Relaxed crystal structures

MnSb2S4 (C2/m), relaxed in r2SCAN+rVV10:
{"group": "C2/m", "cell": {"a": 12.557, "b": 3.802, "c": 15.074, "beta": 113.93}, "sites": [["Mn", "2a", 0, 0, 0], ["Mn", "2c", 0, 0, 0.5], ["Sb", "4i", 0.2313, 0, 0.3736], ["Sb", "4i", 0.3547, 0, 0.1305], ["S", "4i", 0.0069, 0, 0.1674], ["S", "4i", 0.1608, 0, 0.6724], ["S", "4i", 0.3442, 0, 0.9624], ["S", "4i", 0.3876, 0, 0.5411]]}

MnSc2S4 (Fd-3m), relaxed in r2SCAN+rVV10:
{"group": "Fd-3m", "origin": 2, "cell": {"a": 10.567}, "sites": [["Mn", "8a", 0.125, 0.125, 0.125], ["Sc", "16d", 0.5, 0.5, 0.5], ["S", "32e", 0.2564, 0.2564, 0.2564]]}

Y2MnS4 (Cmc21), relaxed in r2SCAN+rVV10:
{"group": "Cmc2_1", "cell": {"a": 3.777, "b": 12.351, "c": 12.793}, "sites": [["Y", "4a", 0, 0.1179, 0.25], ["Y", "4a", 0, 0.3613, 0.0472], ["Mn", "4a", 0, 0.3739, 0.4115], ["S", "4a", 0, -0.0118, -0.0396], ["S", "4a", 0, 0.461, 0.2338], ["S", "4a", 0, 0.2913, 0.6001], ["S", "4a", 0, 0.2601, 0.86]]}

MnSc4S5 (I4/m), relaxed in r2SCAN+rVV10:
{"group": "I4/m", "cell": {"a": 8.207, "c": 5.17}, "sites": [["Mn", "2a", 0, 0, 0], ["Sc", "8h", 0.1994, 0.398, 0], ["S", "2b", 0, 0, 0.5], ["S", "8h", 0.297, 0.0979, 0]]}

Mn2Sc7S10 (C2/m), relaxed in r2SCAN+rVV10:
{"group": "C2/m", "cell": {"a": 6.328, "b": 18.305, "c": 6.332, "beta": 109.31}, "sites": [["Mn", "4g", 0, 0.1949, 0], ["Sc", "4g", 0, 0.4034, 0], ["Sc", "2d", 0, 0.5, 0.5], ["Sc", "4h", 0, 0.2998, 0.5], ["Sc", "4h", 0, 0.0969, 0.5], ["S", "4i", 0.2473, 0, 0.7524], ["S", "8j", 0.2512, 0.2006, 0.7553], ["S", "8j", 0.2495, 0.3993, 0.7487]]}

Mn2Sc7S10 (C2/m), relaxed in r2SCAN:
{"group": "C2/m", "cell": {"a": 6.354, "b": 18.351, "c": 6.37, "beta": 109.62}, "sites": [["Sc", "4g", 0, 0.1978, 0], ["Sc", "4g", 0, 0.4035, 0], ["Sc", "2d", 0, 0.5, 0.5], ["Mn", "4h", 0, 0.3035, 0.5], ["Sc", "4h", 0, 0.0967, 0.5], ["S", "4i", 0.2474, 0, 0.7522], ["S", "8j", 0.2505, 0.2007, 0.7481], ["S", "8j", 0.2472, 0.399, 0.7476]]}
